Relaxed structures from a DFT study of TiBr2 adsorbed on Si-terminated C49-TiSi2(021) (axes a < c < b)

They can include metastable forms and reference structures, such as a clean host or a free molecule. Learned potentials proposed many of the starting structures, and made any amorphous part.

A slab (Br2Si60Ti31, net moment 0.2 μB), relaxed in rev-vdW-DF2 with the first 50 atoms held:
93
Lattice="11.7086 0 0 -1.6479 11.592 0 0 0 25" pbc="T T F"
Si 1.822 2.099 6
Si 10.859 4.418 6
Si 8.188 6.736 6
Si 5.517 9.055 6
Si 2.845 11.373 6
Si 8.806 2.053 6.371
Si 6.135 4.371 6.371
Si 3.464 6.689 6.371
Si 0.793 9.008 6.371
Si 9.83 11.326 6.371
Ti 7.108 0.096 7.026
Ti 4.437 2.414 7.026
Ti 1.766 4.732 7.026
Ti -0.906 7.051 7.026
Ti 8.132 9.369 7.026
Ti 11.299 2.226 7.299
Ti 8.627 4.544 7.299
Ti 5.956 6.863 7.299
Ti 3.285 9.181 7.299
Ti 0.614 11.499 7.299
Si 9.6 0.269 7.954
Si 6.929 2.587 7.954
Si 4.258 4.906 7.954
Si 1.586 7.224 7.954
Si -1.085 9.543 7.954
Si 4.876 0.222 8.325
Si 2.205 2.541 8.325
Si -0.466 4.859 8.325
Si 8.571 7.177 8.325
Si 5.9 9.496 8.325
Si 0.732 0.844 9.162
Si 9.77 3.162 9.162
Si 7.098 5.481 9.162
Si 4.427 7.799 9.162
Si 1.756 10.117 9.162
Si 7.717 0.797 9.533
Si 5.045 3.115 9.533
Si 2.374 5.434 9.533
Si -0.297 7.752 9.533
Si 8.74 10.07 9.533
Ti 3.347 1.158 10.188
Ti 0.676 3.477 10.188
Ti 9.713 5.795 10.188
Ti 7.042 8.114 10.188
Ti 4.371 10.432 10.188
Ti 10.209 0.97 10.46
Ti 7.538 3.289 10.46
Ti 4.866 5.607 10.46
Ti 2.195 7.926 10.46
Ti -0.476 10.244 10.46
Si 5.827 1.358 11.115
Si 3.171 3.653 11.141
Si 0.524 5.96 11.115
Si 9.532 8.29 11.126
Si 6.866 10.603 11.127
Si 1.146 1.321 11.527
Si 10.189 3.629 11.515
Si 7.491 5.961 11.533
Si 4.847 8.255 11.533
Si 2.159 10.598 11.515
Si 8.712 1.943 12.323
Si 6.037 4.269 12.331
Si 3.377 6.577 12.331
Si 0.698 8.899 12.323
Si 9.733 11.214 12.317
Si 10.351 6.452 12.726
Si 4.931 11.156 12.726
Si 3.911 1.818 12.813
Si 1.249 4.128 12.813
Si 7.624 8.784 12.778
Ti 8.589 4.474 13.338
Ti 3.221 9.133 13.338
Ti 11.242 2.145 13.368
Ti 0.542 11.432 13.368
Ti 5.929 6.832 13.5
Ti 6.458 2.044 13.603
Ti 3.787 4.363 13.608
Ti 1.115 6.681 13.602
Ti 10.176 8.983 13.559
Ti 7.461 11.339 13.56
Si 8.626 6.881 14.321
Si 5.599 9.509 14.321
Si 4.798 0.105 14.351
Si 2.124 2.448 14.377
Si -0.571 4.766 14.351
Si 8.875 2.13 14.647
Si 0.86 9.086 14.647
Si 6.223 4.431 14.659
Si 3.511 6.784 14.659
Si 9.847 11.346 14.656
Ti 7.755 8.935 15.434
Br 6.181 7.124 16.363
Br 8.529 9.829 17.52

A slab (Br2Si60Ti31), relaxed in rev-vdW-DF2 with the first 50 atoms held:
93
Lattice="11.7086 0 0 -1.6479 11.592 0 0 0 25" pbc="T T F"
Si 1.822 2.099 6
Si 10.859 4.418 6
Si 8.188 6.736 6
Si 5.517 9.055 6
Si 2.845 11.373 6
Si 8.806 2.053 6.371
Si 6.135 4.371 6.371
Si 3.464 6.689 6.371
Si 0.793 9.008 6.371
Si 9.83 11.326 6.371
Ti 7.108 0.096 7.026
Ti 4.437 2.414 7.026
Ti 1.766 4.732 7.026
Ti -0.906 7.051 7.026
Ti 8.132 9.369 7.026
Ti 11.299 2.226 7.299
Ti 8.627 4.544 7.299
Ti 5.956 6.863 7.299
Ti 3.285 9.181 7.299
Ti 0.614 11.499 7.299
Si 9.6 0.269 7.954
Si 6.929 2.587 7.954
Si 4.258 4.906 7.954
Si 1.586 7.224 7.954
Si -1.085 9.543 7.954
Si 4.876 0.222 8.325
Si 2.205 2.541 8.325
Si -0.466 4.859 8.325
Si 8.571 7.177 8.325
Si 5.9 9.496 8.325
Si 0.732 0.844 9.162
Si 9.77 3.162 9.162
Si 7.098 5.481 9.162
Si 4.427 7.799 9.162
Si 1.756 10.117 9.162
Si 7.717 0.797 9.533
Si 5.045 3.115 9.533
Si 2.374 5.434 9.533
Si -0.297 7.752 9.533
Si 8.74 10.07 9.533
Ti 3.347 1.158 10.188
Ti 0.676 3.477 10.188
Ti 9.713 5.795 10.188
Ti 7.042 8.114 10.188
Ti 4.371 10.432 10.188
Ti 10.209 0.97 10.46
Ti 7.538 3.289 10.46
Ti 4.866 5.607 10.46
Ti 2.195 7.926 10.46
Ti -0.476 10.244 10.46
Si 5.835 1.347 11.123
Si 3.171 3.655 11.135
Si 0.503 5.972 11.132
Si 6.869 10.606 11.136
Si 9.545 8.289 11.166
Si 1.14 1.311 11.517
Si 10.187 3.627 11.497
Si 7.496 5.938 11.505
Si 4.832 8.268 11.501
Si 2.147 10.592 11.507
Si 8.713 1.927 12.317
Si 6.034 4.255 12.325
Si 3.366 6.579 12.32
Si 0.675 8.894 12.327
Si 9.726 11.197 12.319
Si 3.917 1.826 12.805
Si 1.259 4.14 12.807
Si 10.319 6.453 12.81
Si 7.645 8.779 12.801
Si 4.94 11.137 12.762
Ti 11.241 2.177 13.326
Ti 8.594 4.442 13.305
Ti 5.883 6.814 13.334
Ti 3.234 9.136 13.311
Ti 0.547 11.44 13.366
Ti 6.46 2.05 13.602
Ti 3.799 4.371 13.616
Ti 1.125 6.688 13.611
Ti 7.478 11.323 13.592
Ti 10.178 8.992 13.693
Si 8.39 6.774 14.318
Si 5.649 9.424 14.307
Si 4.794 0.126 14.356
Si 2.133 2.458 14.373
Si -0.54 4.748 14.366
Si 8.882 2.134 14.635
Si 6.251 4.476 14.644
Si 3.543 6.794 14.639
Si 0.945 9.111 14.63
Si 9.877 11.469 14.635
Ti 7.785 8.797 15.526
Br 10.006 8.838 16.584
Br 6.445 7.883 17.291

A slab (Br2Si60Ti31), relaxed in rev-vdW-DF2 with the first 50 atoms held:
93
Lattice="11.7086 0 0 -1.6479 11.592 0 0 0 25" pbc="T T F"
Si 1.822 2.099 6
Si 10.859 4.418 6
Si 8.188 6.736 6
Si 5.517 9.055 6
Si 2.845 11.373 6
Si 8.806 2.053 6.371
Si 6.135 4.371 6.371
Si 3.464 6.689 6.371
Si 0.793 9.008 6.371
Si 9.83 11.326 6.371
Ti 7.108 0.096 7.026
Ti 4.437 2.414 7.026
Ti 1.766 4.732 7.026
Ti -0.906 7.051 7.026
Ti 8.132 9.369 7.026
Ti 11.299 2.226 7.299
Ti 8.627 4.544 7.299
Ti 5.956 6.863 7.299
Ti 3.285 9.181 7.299
Ti 0.614 11.499 7.299
Si 9.6 0.269 7.954
Si 6.929 2.587 7.954
Si 4.258 4.906 7.954
Si 1.586 7.224 7.954
Si -1.085 9.543 7.954
Si 4.876 0.222 8.325
Si 2.205 2.541 8.325
Si -0.466 4.859 8.325
Si 8.571 7.177 8.325
Si 5.9 9.496 8.325
Si 0.732 0.844 9.162
Si 9.77 3.162 9.162
Si 7.098 5.481 9.162
Si 4.427 7.799 9.162
Si 1.756 10.117 9.162
Si 7.717 0.797 9.533
Si 5.045 3.115 9.533
Si 2.374 5.434 9.533
Si -0.297 7.752 9.533
Si 8.74 10.07 9.533
Ti 3.347 1.158 10.188
Ti 0.676 3.477 10.188
Ti 9.713 5.795 10.188
Ti 7.042 8.114 10.188
Ti 4.371 10.432 10.188
Ti 10.209 0.97 10.46
Ti 7.538 3.289 10.46
Ti 4.866 5.607 10.46
Ti 2.195 7.926 10.46
Ti -0.476 10.244 10.46
Si 5.839 1.339 11.137
Si 0.499 5.976 11.132
Si 9.539 8.29 11.135
Si 6.879 10.603 11.123
Si 3.168 3.661 11.165
Si 1.13 1.302 11.506
Si 10.171 3.641 11.497
Si 7.503 5.95 11.517
Si 4.841 8.254 11.507
Si 2.163 10.585 11.501
Si 8.695 1.942 12.316
Si 6.022 4.249 12.318
Si 3.368 6.557 12.327
Si 0.698 8.896 12.321
Si 9.729 11.21 12.325
Si 3.922 1.849 12.801
Si 1.242 4.17 12.809
Si 10.288 6.466 12.807
Si 7.623 8.772 12.805
Si 4.988 11.095 12.761
Ti 11.202 2.178 13.305
Ti 8.588 4.481 13.326
Ti 3.248 9.125 13.312
Ti 0.576 11.421 13.336
Ti 5.907 6.789 13.365
Ti 6.463 2.042 13.592
Ti 1.12 6.692 13.61
Ti 10.158 9.013 13.616
Ti 7.486 11.321 13.602
Ti 3.776 4.386 13.693
Si 1.828 2.306 14.317
Si 3.195 11.556 14.308
Si -0.566 4.771 14.366
Si 8.5 7.094 14.373
Si 5.815 9.401 14.355
Si 8.876 2.138 14.635
Si 6.271 4.438 14.634
Si 3.545 6.855 14.63
Si 0.885 9.101 14.64
Si 9.917 11.455 14.644
Ti 3.915 1.99 15.523
Br 3.647 4.191 16.588
Br 3.189 0.524 17.277

A slab (Br2Si60Ti31), relaxed in rev-vdW-DF2 with the first 50 atoms held:
93
Lattice="11.7086 0 0 -1.6479 11.592 0 0 0 25" pbc="T T F"
Si 1.822 2.099 6
Si 10.859 4.418 6
Si 8.188 6.736 6
Si 5.517 9.055 6
Si 2.845 11.373 6
Si 8.806 2.053 6.371
Si 6.135 4.371 6.371
Si 3.464 6.689 6.371
Si 0.793 9.008 6.371
Si 9.83 11.326 6.371
Ti 7.108 0.096 7.026
Ti 4.437 2.414 7.026
Ti 1.766 4.732 7.026
Ti -0.906 7.051 7.026
Ti 8.132 9.369 7.026
Ti 11.299 2.226 7.299
Ti 8.627 4.544 7.299
Ti 5.956 6.863 7.299
Ti 3.285 9.181 7.299
Ti 0.614 11.499 7.299
Si 9.6 0.269 7.954
Si 6.929 2.587 7.954
Si 4.258 4.906 7.954
Si 1.586 7.224 7.954
Si -1.085 9.543 7.954
Si 4.876 0.222 8.325
Si 2.205 2.541 8.325
Si -0.466 4.859 8.325
Si 8.571 7.177 8.325
Si 5.9 9.496 8.325
Si 0.732 0.844 9.162
Si 9.77 3.162 9.162
Si 7.098 5.481 9.162
Si 4.427 7.799 9.162
Si 1.756 10.117 9.162
Si 7.717 0.797 9.533
Si 5.045 3.115 9.533
Si 2.374 5.434 9.533
Si -0.297 7.752 9.533
Si 8.74 10.07 9.533
Ti 3.347 1.158 10.188
Ti 0.676 3.477 10.188
Ti 9.713 5.795 10.188
Ti 7.042 8.114 10.188
Ti 4.371 10.432 10.188
Ti 10.209 0.97 10.46
Ti 7.538 3.289 10.46
Ti 4.866 5.607 10.46
Ti 2.195 7.926 10.46
Ti -0.476 10.244 10.46
Si 3.171 3.657 11.132
Si 0.501 5.972 11.135
Si 9.55 8.284 11.123
Si 6.862 10.612 11.136
Si 5.84 1.343 11.166
Si 1.133 1.323 11.497
Si 10.175 3.632 11.517
Si 7.513 5.935 11.507
Si 4.835 8.266 11.501
Si 2.153 10.575 11.505
Si 8.693 1.931 12.318
Si 6.039 4.238 12.327
Si 3.369 6.577 12.32
Si 0.692 8.891 12.325
Si 9.719 11.216 12.316
Si 3.913 1.851 12.81
Si 1.25 4.148 12.807
Si 10.294 6.454 12.806
Si 7.66 8.777 12.761
Si 4.946 11.123 12.801
Ti 11.258 2.162 13.326
Ti 5.919 6.806 13.312
Ti 3.247 9.102 13.336
Ti 0.517 11.452 13.305
Ti 8.578 4.47 13.365
Ti 3.791 4.374 13.61
Ti 1.121 6.694 13.616
Ti 10.158 9.003 13.602
Ti 7.487 11.315 13.592
Ti 6.447 2.068 13.694
Si 5.865 9.237 14.308
Si 2.853 11.579 14.319
Si 2.105 2.454 14.366
Si -0.537 4.776 14.373
Si 8.486 7.083 14.355
Si 8.942 2.119 14.634
Si 6.216 4.536 14.63
Si 3.556 6.782 14.64
Si 0.881 9.137 14.644
Si 9.9 11.412 14.635
Ti 4.943 11.263 15.522
Br 6.321 1.874 16.584
Br 4.214 9.8 17.277

A slab (Br2Si60Ti31, net moment 0.7 μB), relaxed in rev-vdW-DF2 with the first 50 atoms held:
93
Lattice="11.7086 0 0 -1.6479 11.592 0 0 0 25" pbc="T T F"
Si 1.822 2.099 6
Si 10.859 4.418 6
Si 8.188 6.736 6
Si 5.517 9.055 6
Si 2.845 11.373 6
Si 8.806 2.053 6.371
Si 6.135 4.371 6.371
Si 3.464 6.689 6.371
Si 0.793 9.008 6.371
Si 9.83 11.326 6.371
Ti 7.108 0.096 7.026
Ti 4.437 2.414 7.026
Ti 1.766 4.732 7.026
Ti -0.906 7.051 7.026
Ti 8.132 9.369 7.026
Ti 11.299 2.226 7.299
Ti 8.627 4.544 7.299
Ti 5.956 6.863 7.299
Ti 3.285 9.181 7.299
Ti 0.614 11.499 7.299
Si 9.6 0.269 7.954
Si 6.929 2.587 7.954
Si 4.258 4.906 7.954
Si 1.586 7.224 7.954
Si -1.085 9.543 7.954
Si 4.876 0.222 8.325
Si 2.205 2.541 8.325
Si -0.466 4.859 8.325
Si 8.571 7.177 8.325
Si 5.9 9.496 8.325
Si 0.732 0.844 9.162
Si 9.77 3.162 9.162
Si 7.098 5.481 9.162
Si 4.427 7.799 9.162
Si 1.756 10.117 9.162
Si 7.717 0.797 9.533
Si 5.045 3.115 9.533
Si 2.374 5.434 9.533
Si -0.297 7.752 9.533
Si 8.74 10.07 9.533
Ti 3.347 1.158 10.188
Ti 0.676 3.477 10.188
Ti 9.713 5.795 10.188
Ti 7.042 8.114 10.188
Ti 4.371 10.432 10.188
Ti 10.209 0.97 10.46
Ti 7.538 3.289 10.46
Ti 4.866 5.607 10.46
Ti 2.195 7.926 10.46
Ti -0.476 10.244 10.46
Si 5.839 1.338 11.118
Si 3.164 3.665 11.128
Si 0.498 5.971 11.138
Si 9.549 8.285 11.128
Si 6.869 10.606 11.117
Si 1.135 1.328 11.522
Si 10.177 3.632 11.535
Si 7.52 5.947 11.522
Si 4.831 8.264 11.511
Si 2.159 10.582 11.511
Si 8.703 1.934 12.301
Si 6.038 4.271 12.323
Si 3.368 6.583 12.335
Si 0.701 8.898 12.335
Si 9.745 11.216 12.323
Si 3.911 1.854 12.779
Si 1.237 4.134 12.813
Si 10.284 6.444 12.813
Si 7.651 8.771 12.78
Si 4.96 11.111 12.78
Ti 5.915 6.805 13.347
Ti 0.562 11.451 13.346
Ti 11.211 2.154 13.384
Ti 8.569 4.448 13.384
Ti 3.247 9.137 13.37
Ti 6.444 2.072 13.537
Ti 7.511 11.309 13.535
Ti 3.782 4.365 13.608
Ti 1.114 6.68 13.615
Ti 10.156 8.996 13.608
Si 4.68 0.142 14.327
Si 5.846 9.289 14.329
Si 2.116 2.433 14.361
Si -0.545 4.769 14.386
Si 8.477 7.075 14.361
Si 6.203 4.451 14.649
Si 9.9 11.405 14.648
Si 8.777 2.018 14.727
Si 3.548 6.784 14.657
Si 0.875 9.104 14.657
Ti 5.286 11.485 15.497
Br 8.282 1.435 17.128
Br 4.229 10.289 17.327
